Relaxed structures from a DFT study of these cases:
- the reaction MoCl5 → MoCl4* + Cl* at a full inhibitor layer of aniline (bound by aniline + OH* → C6H6N* + H2O; 4.2 per nm²), less one molecule per cell, on amorphous HfO2 with 6.7 OH per nm²
- MoCl5 adsorbed on a full inhibitor layer of aniline (bound by aniline + OH* → C6H6N* + H2O; 4.2 per nm²), less one molecule per cell, on amorphous HfO2 with 6.7 OH per nm²
- the reaction O-H* + MoCl5 → O-MoCl4* + HCl at a full inhibitor layer of aniline (bound by aniline + OH* → C6H6N* + H2O; 4.2 per nm²) on amorphous HfO2 with 6.7 OH per nm²
- the reaction O-H* + MoCl5 → O-MoCl4* + HCl at a full inhibitor layer of aniline (bound by aniline + OH* → C6H6N* + H2O; 4.2 per nm²), less one molecule per cell, on amorphous HfO2 with 6.7 OH per nm²
- the reaction [C6H6N]* + MoCl5 → Cl* + [C6H6N]MoCl4 at a full inhibitor layer of aniline (bound by aniline + OH* → C6H6N* + H2O; 4.2 per nm²), less one molecule per cell, on amorphous HfO2 with 6.7 OH per nm²
- the reaction [C6H6N]* + MoCl5 → Cl* + [C6H6N]MoCl4 at a full inhibitor layer of aniline (bound by aniline + OH* → C6H6N* + H2O; 4.2 per nm²) on amorphous HfO2 with 6.7 OH per nm²
- MoCl5 adsorbed on a full inhibitor layer of aniline (bound by aniline + OH* → C6H6N* + H2O; 4.2 per nm²) on amorphous HfO2 with 6.7 OH per nm²
- the reaction MoCl5 → MoCl4* + Cl* at a full inhibitor layer of aniline (bound by aniline + OH* → C6H6N* + H2O; 4.2 per nm²) on amorphous HfO2 with 6.7 OH per nm²

They can include metastable forms and reference structures, such as a clean host or a free molecule. Learned potentials proposed many of the starting structures, and made any amorphous part.

A slab (C24Cl5H34Hf28MoN4O59, net moment 1 μB), relaxed in r2SCAN+rVV10 with the first 49 atoms held:
155
Lattice="11.0452 0 0 -0.3012 10.8186 0 0 0 30" pbc="T T F"
H 3.936 6.808 6
O 4.147 7.473 6.655
H 0.503 1.544 7.021
H 2.618 3.776 7.005
O 1.034 0.885 7.479
O 1.971 3.436 7.627
H 6.892 8.544 7.691
O 1.544 9.102 7.87
O 9.528 8.735 8.066
Hf 3.057 7.979 8.209
H 4.377 10.627 8.22
O 2.018 6.307 8.3
O 4.565 9.685 8.312
O 6.901 8.257 8.61
Hf -0.088 9.996 8.559
O 10.165 4.413 8.75
Hf 2.333 1.742 8.914
O 4.261 1.958 8.916
Hf 1.026 4.792 8.981
H 6.879 6.044 8.958
O 9.872 0.572 9.287
O 6.962 5.309 9.578
O 7.571 2.533 9.751
Hf 8.725 8.243 9.782
O 1.72 0.124 9.932
Hf 5.617 9.168 10.042
O 1.548 3.061 10.13
Hf 8.717 4.309 10.109
O 3.958 7.954 10.117
Hf 5.618 2.347 10.356
O 9.403 6.454 10.389
O 10.53 9.066 10.431
O 5.564 0.263 10.567
Hf 8.797 1.012 10.78
O 7.66 9.826 10.836
O 0.983 5.385 10.872
O 5.046 4.194 10.951
O 6.887 7.56 10.973
O 9.74 2.813 11.216
Hf 6.206 5.764 11.69
O 1.466 8.172 11.661
Hf 0.733 10.249 11.7
Hf -0.152 6.857 11.828
Hf 0.517 3.438 11.92
O 7.726 4.499 11.956
O 4.279 2.079 12.061
O 6.846 1.814 12.203
Hf 3.387 7.977 12.179
O 5.192 9.052 12.168
O 9.934 0.187 12.264
O 0.989 1.491 12.341
O 4.15 6.137 12.365
O 2.781 10.201 12.534
O 10.27 5.074 12.648
Hf 5.152 0.303 12.652
Hf 4.028 3.941 12.753
O 9.434 8.081 12.816
Hf 7.379 8.713 12.764
O 2.08 4.065 13.152
O 5.79 4.4 13.543
O 6.72 6.924 13.459
O 6.671 10.473 13.542
Hf 7.418 3.155 13.594
O 0.4 9.901 13.698
Hf 10.722 1.064 13.967
O -0.01 3.179 14.137
O 0.473 6.761 14.108
O 8.828 1.788 14.31
O 3.018 8.186 14.275
O 4.405 0.208 14.535
Hf 10.198 5.104 14.629
O 3.91 2.969 14.672
Hf 2.225 10.164 14.73
O 8.275 4.733 14.759
Hf 10.123 8.627 14.773
H 5.648 4.935 14.942
O 7.926 8.756 14.854
O 1.544 1.167 15.031
O 6.457 1.988 15.004
Hf 1.922 3.201 15.063
Hf 7.84 0.21 15.207
O 9.57 10.56 15.348
Hf 7.414 6.687 15.363
O 9.449 6.812 15.57
Hf 1.965 7.091 15.579
O 2.45 5.095 15.741
O 5.717 5.391 15.851
O 0.919 8.807 15.873
Hf 4.748 1.601 16.007
O 6.406 0.215 16.7
N 3.154 10.645 16.807
O 2.952 2.754 16.867
Cl 10.895 3.803 16.863
O 3.613 7.021 16.888
H 4.384 7.604 16.932
H 3.944 10.009 16.925
Hf 4.141 4.912 17.113
N 6.729 7.6 17.112
H 7.843 2.808 17.182
H 9.289 8.428 17.192
H 0.912 0.476 17.375
O 0.749 6.532 17.35
H 6.198 10.507 17.517
H 2.448 2.405 17.621
H 6.091 7.01 17.66
N 5.213 2.918 17.778
C 8.637 8.925 17.898
C 7.292 8.54 17.972
C 2.906 0.091 18.086
C 1.574 0.499 18.234
C 7.617 2.718 18.24
H 4.403 2.708 18.363
C 6.297 2.802 18.675
N 5.248 5.639 18.731
Cl 8.954 5.927 18.683
H 9.646 2.467 18.825
H 6.107 5.093 18.79
Mo 0.175 5.77 18.81
H 10.276 9.916 18.815
C 9.214 9.727 18.869
Cl 2.461 4.775 19.03
C 6.532 9.093 19.019
H 5.497 8.791 19.121
H 4.463 10.611 19.131
C 3.726 0.089 19.223
C 8.626 2.541 19.171
H 3.288 7.364 19.39
C 1.109 0.931 19.473
H 0.082 1.259 19.567
C 5.115 6.348 19.922
C 8.465 10.203 19.934
C 6.021 2.757 20.046
C 7.111 9.898 19.991
C 4.042 7.223 20.152
Cl 0.482 7.515 20.216
H 4.994 2.875 20.379
C 3.243 0.497 20.458
C 8.35 2.478 20.531
Cl -0.048 4.189 20.519
C 1.933 0.939 20.59
H 8.932 10.787 20.714
H 6.927 5.55 20.767
H 6.499 10.265 20.808
C 6.089 6.22 20.927
C 7.04 2.597 20.97
H 9.153 2.348 21.244
H 3.908 0.485 21.314
C 3.952 7.931 21.342
H 1.559 1.289 21.543
H 3.105 8.59 21.493
H 6.81 2.575 22.028
C 5.999 6.945 22.103
C 4.927 7.806 22.325
H 6.773 6.834 22.854
H 4.85 8.362 23.251

A slab (C24H34Hf28N4O59), relaxed in r2SCAN+rVV10 with the first 49 atoms held:
149
Lattice="11.0452 0 0 -0.3012 10.8186 0 0 0 30" pbc="T T F"
H 3.936 6.808 6
O 4.147 7.473 6.655
H 0.503 1.544 7.021
H 2.618 3.776 7.005
O 1.034 0.885 7.479
O 1.971 3.436 7.627
H 6.892 8.544 7.691
O 1.544 9.102 7.87
O 9.528 8.735 8.066
Hf 3.057 7.979 8.209
H 4.377 10.627 8.22
O 2.018 6.307 8.3
O 4.565 9.685 8.312
O 6.901 8.257 8.61
Hf -0.088 9.996 8.559
O 10.165 4.413 8.75
Hf 2.333 1.742 8.914
O 4.261 1.958 8.916
Hf 1.026 4.792 8.981
H 6.879 6.044 8.958
O 9.872 0.572 9.287
O 6.962 5.309 9.578
O 7.571 2.533 9.751
Hf 8.725 8.243 9.782
O 1.72 0.124 9.932
Hf 5.617 9.168 10.042
O 1.548 3.061 10.13
Hf 8.717 4.309 10.109
O 3.958 7.954 10.117
Hf 5.618 2.347 10.356
O 9.403 6.454 10.389
O 10.53 9.066 10.431
O 5.564 0.263 10.567
Hf 8.797 1.012 10.78
O 7.66 9.826 10.836
O 0.983 5.385 10.872
O 5.046 4.194 10.951
O 6.887 7.56 10.973
O 9.74 2.813 11.216
Hf 6.206 5.764 11.69
O 1.466 8.172 11.661
Hf 0.733 10.249 11.7
Hf -0.152 6.857 11.828
Hf 0.517 3.438 11.92
O 7.726 4.499 11.956
O 4.279 2.079 12.061
O 6.846 1.814 12.203
Hf 3.387 7.977 12.179
O 5.192 9.052 12.168
O 9.966 0.186 12.262
O 1 1.493 12.352
O 4.178 6.126 12.354
Hf 5.153 0.296 12.647
O 10.283 5.037 12.591
O 2.791 10.193 12.553
Hf 4.044 3.953 12.818
O 9.397 8.11 12.802
Hf 7.372 8.69 12.762
O 2.07 4.027 13.144
O 6.749 6.886 13.478
O 6.7 10.459 13.512
Hf 7.482 3.154 13.567
O 5.809 4.337 13.616
O 0.438 9.911 13.729
O 0.385 6.869 13.906
Hf 10.778 1.07 13.987
O -0.049 3.155 14.209
O 2.988 8.11 14.241
O 8.853 1.756 14.299
O 4.461 0.04 14.565
Hf 10.245 5.149 14.576
O 3.873 2.811 14.788
O 8.294 4.705 14.82
Hf 10.141 8.616 14.751
Hf 2.23 10.092 14.775
O 7.919 8.744 14.894
O 6.497 1.909 14.957
H 5.719 4.949 14.981
O 1.58 1.224 15.078
Hf 1.875 3.357 15.099
Hf 7.895 0.16 15.175
O 3.183 5.207 15.175
Hf 7.481 6.657 15.387
Hf 1.898 6.828 15.366
O 9.613 10.538 15.374
O 9.495 6.828 15.599
O 0.755 5.036 15.829
Hf 4.85 1.504 15.919
O 5.828 5.39 15.906
O 0.948 8.623 15.863
H 7.616 3.48 16.626
O 6.525 0.164 16.725
N 3.121 10.677 16.853
Hf 4.152 4.904 16.963
H 3.87 10.007 17.046
O 2.619 3.42 17.115
O 3.051 6.755 17.127
H 0.919 0.718 17.256
N 6.936 7.349 17.315
H 9.453 8.217 17.492
H 6.292 10.413 17.512
N 5.205 2.924 17.659
C 7.622 3.35 17.697
H 6.035 7.031 17.656
H 2.217 2.997 17.884
H 9.704 3.812 17.875
H 2.958 7.227 17.965
C 2.846 0.246 18.08
C 1.538 0.748 18.145
C 7.404 8.35 18.135
C 8.748 8.765 18.107
H 4.507 2.653 18.354
C 6.432 3.035 18.361
C 8.797 3.543 18.411
C 9.201 9.789 18.921
H 10.248 10.063 18.875
N 4.485 5.411 18.978
C 6.551 9.009 19.049
H 5.521 8.672 19.132
H 4.308 10.648 19.242
C 3.601 0.232 19.264
C 1.042 1.282 19.33
H 0.028 1.668 19.348
H 5.373 5.013 19.284
H 1.946 6.17 19.359
C 6.464 2.895 19.755
C 8.818 3.423 19.797
C 8.345 10.443 19.802
C 7.019 10.029 19.87
C 4.018 6.273 19.959
C 2.661 6.646 20.023
H 5.547 2.649 20.283
H 9.004 0.432 20.428
C 3.091 0.745 20.448
H 9.733 3.597 20.352
C 1.814 1.296 20.488
C 7.644 3.09 20.462
H 6.336 10.508 20.565
H 5.93 6.521 20.911
C 4.882 6.805 20.933
C 2.215 7.564 20.967
H 1.167 7.842 20.98
H 3.7 0.715 21.345
H 1.421 1.711 21.408
H 7.64 2.989 21.541
C 4.423 7.7 21.884
C 3.09 8.105 21.9
H 5.119 8.096 22.616
H 2.738 8.815 22.637

A slab (C24Cl5H34Hf28MoN4O59, net moment 1 μB), relaxed in r2SCAN+rVV10 with the first 49 atoms held:
155
Lattice="11.0452 0 0 -0.3012 10.8186 0 0 0 30" pbc="T T F"
H 3.936 6.808 6
O 4.147 7.473 6.655
H 0.503 1.544 7.021
H 2.618 3.776 7.005
O 1.034 0.885 7.479
O 1.971 3.436 7.627
H 6.892 8.544 7.691
O 1.544 9.102 7.87
O 9.528 8.735 8.066
Hf 3.057 7.979 8.209
H 4.377 10.627 8.22
O 2.018 6.307 8.3
O 4.565 9.685 8.312
O 6.901 8.257 8.61
Hf -0.088 9.996 8.559
O 10.165 4.413 8.75
Hf 2.333 1.742 8.914
O 4.261 1.958 8.916
Hf 1.026 4.792 8.981
H 6.879 6.044 8.958
O 9.872 0.572 9.287
O 6.962 5.309 9.578
O 7.571 2.533 9.751
Hf 8.725 8.243 9.782
O 1.72 0.124 9.932
Hf 5.617 9.168 10.042
O 1.548 3.061 10.13
Hf 8.717 4.309 10.109
O 3.958 7.954 10.117
Hf 5.618 2.347 10.356
O 9.403 6.454 10.389
O 10.53 9.066 10.431
O 5.564 0.263 10.567
Hf 8.797 1.012 10.78
O 7.66 9.826 10.836
O 0.983 5.385 10.872
O 5.046 4.194 10.951
O 6.887 7.56 10.973
O 9.74 2.813 11.216
Hf 6.206 5.764 11.69
O 1.466 8.172 11.661
Hf 0.733 10.249 11.7
Hf -0.152 6.857 11.828
Hf 0.517 3.438 11.92
O 7.726 4.499 11.956
O 4.279 2.079 12.061
O 6.846 1.814 12.203
Hf 3.387 7.977 12.179
O 5.192 9.052 12.168
O 9.92 0.166 12.281
O 0.938 1.471 12.301
O 4.168 6.107 12.32
O 2.822 10.167 12.539
Hf 5.155 0.305 12.652
Hf 3.986 4.028 12.675
O 10.333 5.03 12.65
Hf 7.378 8.699 12.749
O 9.419 8.079 12.778
O 2.112 3.706 13.211
O 6.713 6.889 13.46
O 6.684 10.462 13.505
Hf 7.432 3.115 13.647
O 5.652 4.122 13.655
O 0.44 9.921 13.685
Hf 10.787 1.069 13.98
O 0.453 6.8 13.967
O 8.855 1.756 14.238
O 3.039 8.079 14.233
O -0.042 3.151 14.296
O 4.419 0.311 14.537
O 8.236 4.787 14.635
Hf 10.218 5.109 14.665
Hf 10.184 8.608 14.72
Hf 2.278 10.129 14.701
O 7.947 8.756 14.831
O 1.701 1.191 14.922
H 5.694 4.971 14.886
Hf 7.939 0.137 15.145
O 3.115 5.089 15.086
O 6.589 1.879 15.241
Hf 1.886 3.265 15.224
Hf 7.472 6.693 15.37
O 9.649 10.529 15.37
Hf 1.956 6.913 15.48
O 9.495 6.862 15.567
O 5.832 5.442 15.767
O 0.985 8.697 15.754
O 0.804 5.014 15.982
O 3.788 2.853 16.088
Hf 5 1.234 16.298
H 4.031 9.568 16.615
O 6.286 10.527 16.633
N 3.29 10.265 16.738
Hf 4.174 4.809 16.876
O 3.579 6.894 16.926
H 6.325 9.635 17.022
N 6.744 7.489 17.244
H 5.743 7.319 17.322
Cl 0.713 2.343 17.409
Cl 9.333 4.502 17.367
H 0.747 10.608 17.523
H 7.806 1.995 17.744
H 3.264 7.224 17.783
H 9.322 7.797 17.878
O 2.542 4.569 18.029
Mo 0.679 4.687 18.049
H 6.605 4.682 17.958
C 2.754 10.06 18.041
Cl 0.841 7.055 18.147
C 1.412 10.306 18.32
N 5.247 1.743 18.373
N 5.689 4.751 18.402
C 7.26 7.759 18.502
C 8.639 7.92 18.709
C 7.631 1.677 18.768
H 4.375 1.82 18.9
H 4.645 9.498 18.884
C 3.585 9.625 19.075
C 6.3 1.576 19.234
H 9.709 1.558 19.233
H 5.355 7.654 19.508
C 8.699 1.453 19.613
C 6.414 7.849 19.629
C 0.923 10.139 19.607
H 7.997 4.554 19.674
C 5.85 4.771 19.751
H -0.118 10.362 19.806
C 9.137 8.166 19.977
H 10.209 8.235 20.11
H 3.743 4.994 20.176
Cl 0.052 4.461 20.274
C 7.139 4.662 20.327
C 3.08 9.402 20.35
C 6.103 1.296 20.604
C 4.735 4.926 20.609
C 1.742 9.663 20.623
H 1.581 3.032 20.775
C 6.918 8.138 20.884
C 8.484 1.132 20.953
H 5.089 1.239 20.982
Cl 2.522 2.209 21.142
C 8.286 8.301 21.071
H 3.744 9.052 21.132
C 7.18 1.069 21.44
H 9.326 0.961 21.613
H 1.348 9.517 21.621
C 7.302 4.718 21.694
H 6.241 8.198 21.728
C 4.915 4.98 21.974
H 8.298 4.643 22.114
H 8.687 8.498 22.058
H 7.003 0.84 22.484
C 6.195 4.879 22.528
H 4.053 5.091 22.621
H 6.325 4.923 23.602

A slab (C24Cl4H33Hf28MoN4O59, net moment 1 μB), relaxed in r2SCAN+rVV10 with the first 49 atoms held:
153
Lattice="11.0452 0 0 -0.3012 10.8186 0 0 0 30" pbc="T T F"
H 3.936 6.808 6
O 4.147 7.473 6.655
H 0.503 1.544 7.021
H 2.618 3.776 7.005
O 1.034 0.885 7.479
O 1.971 3.436 7.627
H 6.892 8.544 7.691
O 1.544 9.102 7.87
O 9.528 8.735 8.066
Hf 3.057 7.979 8.209
H 4.377 10.627 8.22
O 2.018 6.307 8.3
O 4.565 9.685 8.312
O 6.901 8.257 8.61
Hf -0.088 9.996 8.559
O 10.165 4.413 8.75
Hf 2.333 1.742 8.914
O 4.261 1.958 8.916
Hf 1.026 4.792 8.981
H 6.879 6.044 8.958
O 9.872 0.572 9.287
O 6.962 5.309 9.578
O 7.571 2.533 9.751
Hf 8.725 8.243 9.782
O 1.72 0.124 9.932
Hf 5.617 9.168 10.042
O 1.548 3.061 10.13
Hf 8.717 4.309 10.109
O 3.958 7.954 10.117
Hf 5.618 2.347 10.356
O 9.403 6.454 10.389
O 10.53 9.066 10.431
O 5.564 0.263 10.567
Hf 8.797 1.012 10.78
O 7.66 9.826 10.836
O 0.983 5.385 10.872
O 5.046 4.194 10.951
O 6.887 7.56 10.973
O 9.74 2.813 11.216
Hf 6.206 5.764 11.69
O 1.466 8.172 11.661
Hf 0.733 10.249 11.7
Hf -0.152 6.857 11.828
Hf 0.517 3.438 11.92
O 7.726 4.499 11.956
O 4.279 2.079 12.061
O 6.846 1.814 12.203
Hf 3.387 7.977 12.179
O 5.192 9.052 12.168
O 9.937 0.167 12.276
O 0.964 1.462 12.319
O 4.161 6.11 12.325
Hf 5.156 0.303 12.643
O 10.273 5.038 12.571
O 2.808 10.17 12.555
Hf 3.996 4.014 12.742
O 9.41 8.096 12.788
Hf 7.379 8.705 12.758
O 2.09 3.781 13.206
O 6.727 6.883 13.465
O 6.673 10.457 13.536
Hf 7.453 3.115 13.608
O 5.73 4.23 13.619
O 0.448 9.906 13.711
O 0.451 6.8 13.9
Hf 10.788 1.071 13.984
O 8.853 1.73 14.245
O -0.057 3.168 14.169
O 3.049 8.103 14.247
O 4.419 0.213 14.54
Hf 10.207 5.114 14.551
O 8.258 4.714 14.74
Hf 10.168 8.612 14.737
Hf 2.255 10.109 14.741
H 5.742 4.915 14.899
O 7.927 8.749 14.859
O 1.675 1.191 15.002
O 3.119 5.155 15.011
O 6.549 1.903 15.097
Hf 7.94 0.147 15.176
Hf 1.827 3.277 15.25
O 9.635 10.518 15.349
Hf 7.467 6.647 15.351
Hf 1.957 6.853 15.386
O 3.863 2.876 15.468
O 9.476 6.826 15.484
O 5.838 5.358 15.823
O 0.97 8.622 15.822
O 0.661 5.096 15.937
Hf 4.967 1.323 16.141
H 4.013 9.582 16.692
O 6.653 0.073 16.805
Hf 4.149 4.658 16.781
N 3.343 10.349 16.804
O 3.295 6.623 17.041
Cl 10.82 2.328 17.059
N 6.852 7.476 17.236
O 2.272 3.898 17.349
H 9.486 7.921 17.41
H 5.865 7.378 17.459
H 6.453 10.336 17.601
H 7.374 2.828 17.825
H 1.829 1.146 17.864
N 4.726 2.612 17.941
Cl 9.246 5.05 17.909
H 2.91 6.88 17.896
Mo 0.494 4.481 17.982
C 7.487 8.3 18.131
C 8.88 8.523 18.073
C 2.813 10.262 18.111
H 3.777 2.469 18.294
H 6.392 5.353 18.287
N 5.399 5.346 18.519
C 2.19 0.392 18.552
Cl 0.909 6.709 18.727
H 3.903 8.503 18.665
C 6.996 2.635 18.825
H 10.568 9.576 18.827
C 9.497 9.432 18.912
C 5.621 2.49 19.031
C 3.214 9.267 19.006
C 6.772 8.983 19.145
H 5.714 8.792 19.269
H 8.938 2.706 19.715
H 3.066 5.275 19.735
C 5.209 5.607 19.82
C 1.702 0.352 19.851
C 7.878 2.576 19.896
C 8.765 10.14 19.862
C 7.402 9.892 19.985
Cl 0.64 3.715 20.149
H 0.978 1.096 20.159
C 5.15 2.264 20.327
H 7.296 5.979 20.263
C 2.738 9.236 20.309
C 3.902 5.542 20.371
H 9.554 0.046 20.503
H 4.084 2.146 20.495
C 6.295 5.938 20.679
C 1.828 10.192 20.742
H 6.813 10.421 20.725
H 3.068 8.448 20.975
C 7.405 2.37 21.187
C 6.039 2.209 21.395
C 3.695 5.791 21.708
H 1.443 10.165 21.754
H 8.095 2.338 22.022
C 6.066 6.193 22.013
H 2.691 5.725 22.11
H 5.655 2.048 22.395
C 4.771 6.122 22.537
H 6.898 6.446 22.658
H 4.603 6.324 23.588

A slab (C24H34Hf28N4O59), relaxed in r2SCAN+rVV10 with the first 49 atoms held:
149
Lattice="11.0452 0 0 -0.3012 10.8186 0 0 0 30" pbc="T T F"
H 3.936 6.808 6
O 4.147 7.473 6.655
H 0.503 1.544 7.021
H 2.618 3.776 7.005
O 1.034 0.885 7.479
O 1.971 3.436 7.627
H 6.892 8.544 7.691
O 1.544 9.102 7.87
O 9.528 8.735 8.066
Hf 3.057 7.979 8.209
H 4.377 10.627 8.22
O 2.018 6.307 8.3
O 4.565 9.685 8.312
O 6.901 8.257 8.61
Hf -0.088 9.996 8.559
O 10.165 4.413 8.75
Hf 2.333 1.742 8.914
O 4.261 1.958 8.916
Hf 1.026 4.792 8.981
H 6.879 6.044 8.958
O 9.872 0.572 9.287
O 6.962 5.309 9.578
O 7.571 2.533 9.751
Hf 8.725 8.243 9.782
O 1.72 0.124 9.932
Hf 5.617 9.168 10.042
O 1.548 3.061 10.13
Hf 8.717 4.309 10.109
O 3.958 7.954 10.117
Hf 5.618 2.347 10.356
O 9.403 6.454 10.389
O 10.53 9.066 10.431
O 5.564 0.263 10.567
Hf 8.797 1.012 10.78
O 7.66 9.826 10.836
O 0.983 5.385 10.872
O 5.046 4.194 10.951
O 6.887 7.56 10.973
O 9.74 2.813 11.216
Hf 6.206 5.764 11.69
O 1.466 8.172 11.661
Hf 0.733 10.249 11.7
Hf -0.152 6.857 11.828
Hf 0.517 3.438 11.92
O 7.726 4.499 11.956
O 4.279 2.079 12.061
O 6.846 1.814 12.203
Hf 3.387 7.977 12.179
O 5.192 9.052 12.168
O 9.966 0.184 12.262
O 1.004 1.489 12.349
O 4.177 6.128 12.349
Hf 5.154 0.297 12.646
O 10.276 5.036 12.582
O 2.793 10.189 12.559
Hf 4.045 3.958 12.816
O 9.398 8.112 12.803
Hf 7.371 8.689 12.762
O 2.071 4.028 13.145
O 6.751 6.889 13.476
O 6.697 10.458 13.52
Hf 7.477 3.156 13.568
O 5.809 4.34 13.611
O 0.44 9.911 13.729
O 0.384 6.859 13.9
Hf 10.775 1.068 13.982
O -0.054 3.147 14.182
O 8.848 1.753 14.3
O 2.99 8.111 14.256
O 4.458 0.058 14.567
Hf 10.234 5.138 14.563
O 3.874 2.826 14.791
O 8.287 4.704 14.822
Hf 10.141 8.62 14.751
Hf 2.234 10.081 14.772
O 7.919 8.746 14.9
O 6.496 1.914 14.967
H 5.709 4.989 14.976
O 1.575 1.227 15.081
Hf 1.873 3.345 15.089
Hf 7.894 0.161 15.181
O 3.208 5.245 15.153
Hf 7.49 6.67 15.397
Hf 1.873 6.808 15.359
O 9.613 10.54 15.371
O 9.507 6.823 15.587
O 0.748 5 15.802
Hf 4.846 1.517 15.922
O 5.816 5.431 15.896
O 0.945 8.623 15.858
H 7.599 3.557 16.622
O 6.526 0.167 16.74
N 3.134 10.673 16.857
Hf 4.145 4.936 16.956
O 2.642 3.411 17.104
H 3.897 10.022 17.055
O 2.771 6.557 17.23
H 0.922 0.65 17.276
N 7.006 7.337 17.339
H 9.511 8.256 17.43
H 6.306 10.412 17.522
N 5.2 2.969 17.661
C 7.615 3.402 17.69
H 6.157 6.951 17.748
H 2.16 3.095 17.879
H 9.693 3.881 17.863
C 2.881 0.291 18.075
C 1.559 0.754 18.145
H 2.563 6.936 18.094
C 7.486 8.342 18.147
C 8.815 8.793 18.064
H 4.506 2.667 18.347
C 6.434 3.063 18.355
C 8.794 3.587 18.398
H 10.315 10.121 18.773
N 4.66 5.634 18.885
H 3.555 8.131 18.948
C 9.277 9.828 18.86
C 6.661 8.97 19.11
H 4.69 0.009 19.214
C 3.669 0.383 19.236
C 1.079 1.358 19.302
H 0.052 1.711 19.322
H 5.341 4.973 19.261
H 5.652 8.599 19.251
C 6.481 2.88 19.743
C 8.829 3.432 19.781
C 8.444 10.461 19.777
C 3.456 7.551 19.86
C 7.136 10.006 19.905
C 4.068 6.287 19.963
H 5.574 2.6 20.27
H 9.745 3.607 20.332
H 9.109 0.457 20.389
C 3.176 0.971 20.394
C 1.884 1.485 20.431
C 7.666 3.066 20.446
H 6.474 10.459 20.636
H 2.313 9.086 20.812
C 2.787 8.12 20.94
C 4.042 5.671 21.23
H 3.808 1.023 21.273
H 1.504 1.956 21.33
H 4.531 4.708 21.346
H 7.673 2.933 21.522
C 2.746 7.478 22.168
C 3.402 6.256 22.307
H 2.227 7.925 23.006
H 3.403 5.748 23.265

A slab (C24Cl5H34Hf28MoN4O59, net moment 1 μB), relaxed in r2SCAN+rVV10 with the first 49 atoms held:
155
Lattice="11.0452 0 0 -0.3012 10.8186 0 0 0 30" pbc="T T F"
H 3.936 6.808 6
O 4.147 7.473 6.655
H 0.503 1.544 7.021
H 2.618 3.776 7.005
O 1.034 0.885 7.479
O 1.971 3.436 7.627
H 6.892 8.544 7.691
O 1.544 9.102 7.87
O 9.528 8.735 8.066
Hf 3.057 7.979 8.209
H 4.377 10.627 8.22
O 2.018 6.307 8.3
O 4.565 9.685 8.312
O 6.901 8.257 8.61
Hf -0.088 9.996 8.559
O 10.165 4.413 8.75
Hf 2.333 1.742 8.914
O 4.261 1.958 8.916
Hf 1.026 4.792 8.981
H 6.879 6.044 8.958
O 9.872 0.572 9.287
O 6.962 5.309 9.578
O 7.571 2.533 9.751
Hf 8.725 8.243 9.782
O 1.72 0.124 9.932
Hf 5.617 9.168 10.042
O 1.548 3.061 10.13
Hf 8.717 4.309 10.109
O 3.958 7.954 10.117
Hf 5.618 2.347 10.356
O 9.403 6.454 10.389
O 10.53 9.066 10.431
O 5.564 0.263 10.567
Hf 8.797 1.012 10.78
O 7.66 9.826 10.836
O 0.983 5.385 10.872
O 5.046 4.194 10.951
O 6.887 7.56 10.973
O 9.74 2.813 11.216
Hf 6.206 5.764 11.69
O 1.466 8.172 11.661
Hf 0.733 10.249 11.7
Hf -0.152 6.857 11.828
Hf 0.517 3.438 11.92
O 7.726 4.499 11.956
O 4.279 2.079 12.061
O 6.846 1.814 12.203
Hf 3.387 7.977 12.179
O 5.192 9.052 12.168
O 9.97 0.192 12.258
O 1.009 1.495 12.36
O 4.176 6.14 12.353
O 10.279 5.04 12.588
O 2.788 10.192 12.574
Hf 5.135 0.303 12.658
Hf 4.044 3.951 12.793
O 9.393 8.116 12.831
Hf 7.365 8.679 12.776
O 2.066 4.107 13.142
O 6.76 6.866 13.465
O 6.695 10.46 13.521
Hf 7.421 3.173 13.578
O 5.786 4.383 13.624
O 0.421 9.905 13.734
O 0.427 6.842 13.907
Hf 10.75 1.063 13.982
O -0.041 3.141 14.175
O 8.826 1.79 14.304
O 3.007 8.093 14.253
O 4.455 0.087 14.584
O 3.853 2.766 14.57
Hf 10.291 5.144 14.571
O 8.3 4.74 14.796
Hf 10.14 8.617 14.777
Hf 2.228 10.097 14.775
O 6.454 1.949 15.007
Hf 1.903 3.312 15.039
O 7.848 8.683 14.952
O 1.549 1.195 15.072
Hf 7.825 0.235 15.173
H 5.565 5.121 15.166
O 3.238 5.146 15.354
Hf 7.51 6.604 15.366
Hf 1.934 6.832 15.396
O 9.538 10.533 15.356
O 9.534 6.818 15.56
O 0.808 4.976 15.822
Hf 4.713 1.608 15.946
O 0.954 8.605 15.856
O 5.769 5.545 16.052
H 7.676 3.623 16.575
O 6.472 0.188 16.762
N 3.12 10.693 16.827
O 2.982 2.949 16.868
H 3.883 10.029 16.968
O 3.11 6.875 17.147
Hf 4.045 4.964 17.164
H 8.061 9.288 17.27
H 0.895 0.569 17.402
H 6.179 10.395 17.504
C 7.755 3.379 17.622
N 7.634 6.772 17.576
H 2.512 2.612 17.651
N 5.326 3.044 17.718
H 9.87 3.752 17.701
H 7.493 5.841 17.971
H 2.823 7.306 17.989
C 2.898 0.231 18.091
C 8.655 8.87 18.069
C 1.571 0.645 18.246
C 6.601 3.034 18.334
C 8.99 3.44 18.26
C 8.491 7.486 18.333
H 4.681 2.67 18.422
H 9.577 10.708 18.62
H 4.856 8.319 18.802
C 9.493 9.648 18.83
Cl 2.226 4.591 18.997
H 4.471 10.787 19.099
C 3.744 0.297 19.207
N 4.825 5.691 19.285
C 9.241 6.921 19.397
C 1.138 1.148 19.469
H 0.112 1.482 19.565
C 9.106 3.156 19.618
H 5.18 4.784 19.6
H 9.137 5.862 19.607
C 5.488 8.028 19.632
C 6.736 2.69 19.686
Cl 2.32 7.891 19.789
C 5.61 6.66 19.944
C 10.225 9.071 19.872
H 10.058 3.269 20.124
C 10.094 7.703 20.139
H 6.049 10.024 20.181
H 5.855 2.408 20.253
C 7.971 2.761 20.319
C 3.298 0.775 20.429
C 6.145 8.967 20.402
H -0.143 9.672 20.464
C 1.99 1.225 20.563
Mo 3.312 5.987 20.885
H 10.678 7.255 20.932
C 6.473 6.272 20.988
H 6.592 5.218 21.206
H 3.973 0.811 21.275
H 8.039 2.526 21.376
H 1.649 1.643 21.502
C 6.93 8.574 21.485
Cl 4.238 3.995 21.784
Cl 1.281 5.399 21.839
C 7.112 7.223 21.757
H 7.421 9.322 22.094
H 7.751 6.913 22.574
Cl 3.807 7.286 22.698
